Relaxed structures: I4/mmm In(101) on Pm-3m YPt3(111)

3 cells of In(101) on 1 of YPt3(111), with [13-1] along [10-1]; the film is strained by +0.9% and +0.3% in the plane and −0.9% along its normal. The learned potential PET-MAD placed the film on the substrate, for up to three pairs of terminations. DFT then relaxed up to 6 Å on each side of the interface, with the rest of the substrate held and the rest of the film rigid, and the same atoms of each slab alone.

The interface (In15Pt15Y5), relaxed in r2SCAN+rVV10:
35
Lattice="5.7816 0 0 -2.8908 5.007 0 0 0 38.4" pbc="T T F"
Y -0.003 3.342 7.653
Pt 1.435 0.833 7.879
Pt 4.347 0.832 7.88
Pt 2.889 3.358 7.881
Y 0 0.002 10.193
Pt -1.427 2.518 10.185
Pt 1.426 2.517 10.185
Pt 0 4.988 10.185
Pt 0 1.669 12.534
Y 2.891 1.669 12.534
Pt -1.445 4.173 12.534
Pt 1.445 4.173 12.534
Pt 1.436 0.83 14.896
Pt 4.365 0.826 14.906
Y 0.008 3.343 14.863
Pt 2.898 3.363 14.899
Pt 2.92 0.043 17.229
Pt 1.507 2.488 17.212
Pt 4.332 2.487 17.223
Y 0.033 0.002 17.348
In 0.038 3.338 19.342
In 2.902 1.699 19.451
In 5.488 0.075 20.685
In 0.644 3.05 22.286
In 3.497 1.817 22.472
In -1.672 4.872 23.164
In 0.298 1.467 25.52
In 3.189 3.136 25.52
In 0.298 4.805 25.52
In 2.238 1.44 28.121
In -0.653 3.109 28.121
In 2.238 4.778 28.121
In 4.177 1.433 30.811
In 1.286 3.102 30.811
In -1.604 4.771 30.811

The strained slab of I4/mmm In(101) alone (In15), relaxed in r2SCAN+rVV10:
15
Lattice="5.7816 0 0 -2.8908 5.007 0 0 0 24" pbc="T T F"
In 2.273 1.567 6.559
In -0.618 3.237 6.558
In 2.273 4.906 6.559
In 4.155 1.49 9.325
In 1.264 3.158 9.325
In -1.627 4.827 9.325
In 0.335 1.589 11.987
In 3.226 3.258 11.987
In 0.335 4.927 11.987
In 2.275 1.562 14.587
In -0.616 3.231 14.587
In 2.275 4.9 14.587
In 4.214 1.555 17.278
In 1.323 3.224 17.278
In -1.568 4.893 17.278
